Relaxed structures: Fm-3m Rh(110) on Pnma YAlO3(001)

4 cells of Rh(110) on 1 of YAlO3(001), with [1-10] along [100]; the film is strained by −1.1% and −3.0% in the plane and +1.9% along its normal. The learned potential PET-MAD placed the film on the substrate, for up to three pairs of terminations. DFT then relaxed up to 6 Å on each side of the interface, with the rest of the substrate held and the rest of the film rigid, and the same atoms of each slab alone.

The interface (Al14O42Rh36Y14), relaxed in r2SCAN+rVV10:
106
Lattice="5.3082 0 0 0 7.3587 0 0 0 43.2" pbc="T T F"
O 1.717 0.129 6.654
O 1.718 3.551 6.651
O 0.017 5.519 7.193
Y 2.765 1.843 7.489
Y 2.428 5.521 7.459
Al 0.158 3.725 7.615
Al 0.158 7.313 7.617
O 5.098 1.84 7.686
O 3.788 3.954 8.578
O 3.788 7.083 8.58
O 1.081 3.957 9.169
O 1.083 7.078 9.168
O 2.512 1.839 9.701
Y 5.016 5.519 10.047
Al 2.664 0.001 10.133
Al 2.664 3.677 10.133
Y 0.253 1.84 10.187
O 2.791 5.518 10.558
O 4.205 0.337 11.205
O 4.205 3.342 11.205
O 1.565 0.328 11.675
O 1.565 3.351 11.675
O 0.111 5.519 12.29
Al 0 0 12.72
Y 2.93 1.84 12.659
Al 0 3.679 12.72
Y 2.378 5.519 12.78
O 5.197 1.84 13.149
O 3.752 4.001 13.786
O 3.752 7.037 13.786
O 1.098 4.001 14.237
O 1.098 7.037 14.237
O 2.543 1.84 14.874
Y 5.032 5.519 15.243
Al 2.654 0 15.304
Al 2.654 3.679 15.304
Y 0.276 1.84 15.364
O 2.765 5.519 15.733
O 4.21 0.322 16.37
O 4.21 3.357 16.37
O 1.556 0.322 16.821
O 1.556 3.357 16.821
O 0.111 5.519 17.458
Y 2.93 1.84 17.827
Al 0 0 17.888
Al 0 3.679 17.888
Y 2.378 5.519 17.948
O 5.197 1.84 18.317
O 3.747 4.009 18.939
O 3.747 7.029 18.939
O 1.113 3.999 19.419
O 1.113 7.039 19.419
O 2.532 1.84 20.053
Y 5.037 5.519 20.408
Al 2.676 0.016 20.502
Y 0.295 1.84 20.5
Al 2.676 3.664 20.502
O 2.776 5.519 20.943
O 4.288 0.267 21.416
O 4.288 3.413 21.416
O 1.566 0.277 22.074
O 1.566 3.403 22.074
O 0.141 5.519 22.8
Al 5.18 0.059 22.957
Al 5.18 3.62 22.957
Y 2.387 5.519 23.14
O 0.128 1.84 23.524
Y 2.458 1.84 23.51
O 3.618 3.791 23.888
O 3.618 7.247 23.888
Rh 0.829 3.697 25.811
Rh 0.829 7.343 25.811
Rh 3.494 3.7 25.891
Rh 3.494 7.34 25.891
Rh 2.138 1.841 27.113
Rh 2.13 5.52 27.138
Rh 4.816 1.84 27.174
Rh 4.817 5.52 27.207
Rh 0.822 0.009 28.538
Rh 3.472 0.006 28.506
Rh 0.822 3.672 28.538
Rh 3.472 3.675 28.506
Rh 2.158 1.841 29.898
Rh 4.798 1.841 29.903
Rh 2.155 5.52 29.892
Rh 4.802 5.52 29.898
Rh 0.825 0.001 31.263
Rh 3.479 0.001 31.263
Rh 0.825 3.68 31.263
Rh 3.479 3.68 31.263
Rh 2.152 1.841 32.576
Rh 4.806 1.841 32.576
Rh 2.152 5.52 32.576
Rh 4.806 5.52 32.576
Rh 0.825 0.001 33.963
Rh 3.479 0.001 33.963
Rh 0.825 3.681 33.963
Rh 3.479 3.681 33.963
Rh 2.153 1.84 35.341
Rh 4.807 1.84 35.341
Rh 2.153 5.52 35.341
Rh 4.807 5.52 35.341
Rh 0.829 3.678 36.588
Rh 3.483 3.678 36.588
Rh 0.829 7.357 36.588
Rh 3.483 7.357 36.588

The strained slab of Fm-3m Rh(110) alone (Rh36), relaxed in r2SCAN+rVV10:
36
Lattice="5.3082 0 0 0 7.3587 0 0 0 24" pbc="T T F"
Rh 0.866 0.003 6.663
Rh 3.52 0.003 6.662
Rh 0.866 3.681 6.663
Rh 3.52 3.681 6.663
Rh 2.193 1.842 7.923
Rh 4.847 1.842 7.923
Rh 2.193 5.521 7.921
Rh 4.847 5.521 7.922
Rh 0.865 0.002 9.29
Rh 3.519 0.002 9.289
Rh 0.865 3.682 9.289
Rh 3.519 3.682 9.289
Rh 2.192 1.842 10.666
Rh 4.846 1.842 10.666
Rh 2.192 5.521 10.667
Rh 4.846 5.521 10.667
Rh 0.865 0.002 12.012
Rh 3.519 0.002 12.012
Rh 0.865 3.682 12.012
Rh 3.519 3.682 12.012
Rh 2.192 1.842 13.325
Rh 4.846 1.842 13.325
Rh 2.192 5.521 13.325
Rh 4.846 5.521 13.325
Rh 0.865 0.003 14.712
Rh 3.519 0.003 14.712
Rh 0.865 3.682 14.712
Rh 3.519 3.682 14.712
Rh 2.193 1.842 16.09
Rh 4.847 1.842 16.09
Rh 2.193 5.521 16.09
Rh 4.847 5.521 16.09
Rh 0.869 0 17.337
Rh 3.523 0 17.337
Rh 0.869 3.679 17.337
Rh 3.523 3.679 17.337

The interface (Al14O42Rh36Y14), relaxed in r2SCAN+rVV10:
106
Lattice="5.3082 0 0 0 7.3587 0 0 0 43.2" pbc="T T F"
O 3.392 0.106 6.605
O 1.704 3.605 6.693
O 0.145 5.619 7.205
Y 2.457 5.644 7.532
Y 2.761 1.975 7.591
Al 4.95 7.308 7.633
Al 0.192 3.791 7.676
O 5.194 1.831 7.799
O 3.8 3.99 8.562
O 3.868 6.945 8.988
O 1.193 7.127 9.019
O 1.087 3.94 9.259
O 2.57 1.857 9.819
Y 0.251 1.824 10.247
Y 5.096 5.529 10.194
Al 2.662 3.687 10.26
Al 2.661 7.352 10.266
O 2.75 5.495 10.708
O 4.232 3.365 11.287
O 4.185 0.361 11.386
O 1.52 0.319 11.731
O 1.568 3.343 11.794
O 0.111 5.519 12.412
Al 0 0 12.842
Y 2.93 1.84 12.781
Al 0 3.679 12.842
Y 2.378 5.519 12.903
O 5.197 1.84 13.271
O 3.752 4.001 13.908
O 3.752 7.037 13.908
O 1.098 4.001 14.36
O 1.098 7.037 14.36
O 2.543 1.84 14.996
Al 2.654 0 15.426
Al 2.654 3.679 15.426
Y 5.032 5.519 15.365
Y 0.276 1.84 15.487
O 2.765 5.519 15.855
O 4.21 0.322 16.492
O 4.21 3.357 16.492
O 1.556 0.322 16.944
O 1.556 3.357 16.944
O 0.111 5.519 17.581
Y 2.93 1.84 17.949
Al 0 0 18.01
Al 0 3.679 18.01
Y 2.378 5.519 18.071
O 5.197 1.84 18.439
O 3.745 4.013 19.058
O 3.787 7.043 19.134
O 1.115 7.012 19.487
O 1.09 3.988 19.551
O 2.569 1.849 20.16
Al 2.637 0.002 20.598
Al 2.665 3.668 20.593
Y 5.05 5.515 20.569
Y 0.235 1.833 20.659
O 2.747 5.51 21.026
O 4.266 3.432 21.574
O 4.09 0.244 21.872
O 1.452 0.384 21.931
O 1.578 3.378 22.198
O 0.153 5.53 22.902
Al 5.241 3.62 23.146
Al 0.173 0.054 23.166
Y 2.477 5.417 23.239
Y 2.826 1.78 23.323
O 5.214 1.815 23.552
O 3.643 3.793 24.023
O 1.802 7.275 24.301
Rh 0.644 3.438 25.84
Rh 3.22 7.128 25.86
Rh 3.286 3.435 25.976
Rh 0.576 7.105 25.953
Rh 4.586 1.598 27.238
Rh 1.907 5.241 27.242
Rh 4.582 5.277 27.233
Rh 1.914 1.615 27.253
Rh 0.587 3.425 28.62
Rh 3.246 3.435 28.581
Rh 0.586 7.111 28.589
Rh 3.249 7.115 28.557
Rh 1.924 1.588 29.965
Rh 4.57 1.59 29.968
Rh 1.921 5.277 29.962
Rh 4.571 5.279 29.96
Rh 0.593 3.433 31.328
Rh 3.247 3.433 31.328
Rh 0.593 7.113 31.328
Rh 3.247 7.113 31.328
Rh 1.92 1.594 32.642
Rh 4.574 1.594 32.642
Rh 1.92 5.273 32.642
Rh 4.574 5.273 32.642
Rh 0.593 3.434 34.028
Rh 3.247 3.434 34.028
Rh 0.593 7.113 34.028
Rh 3.247 7.113 34.028
Rh 1.921 1.594 35.406
Rh 4.575 1.594 35.406
Rh 1.921 5.273 35.406
Rh 4.575 5.273 35.406
Rh 0.597 3.431 36.653
Rh 3.251 3.431 36.653
Rh 0.597 7.111 36.653
Rh 3.251 7.111 36.653
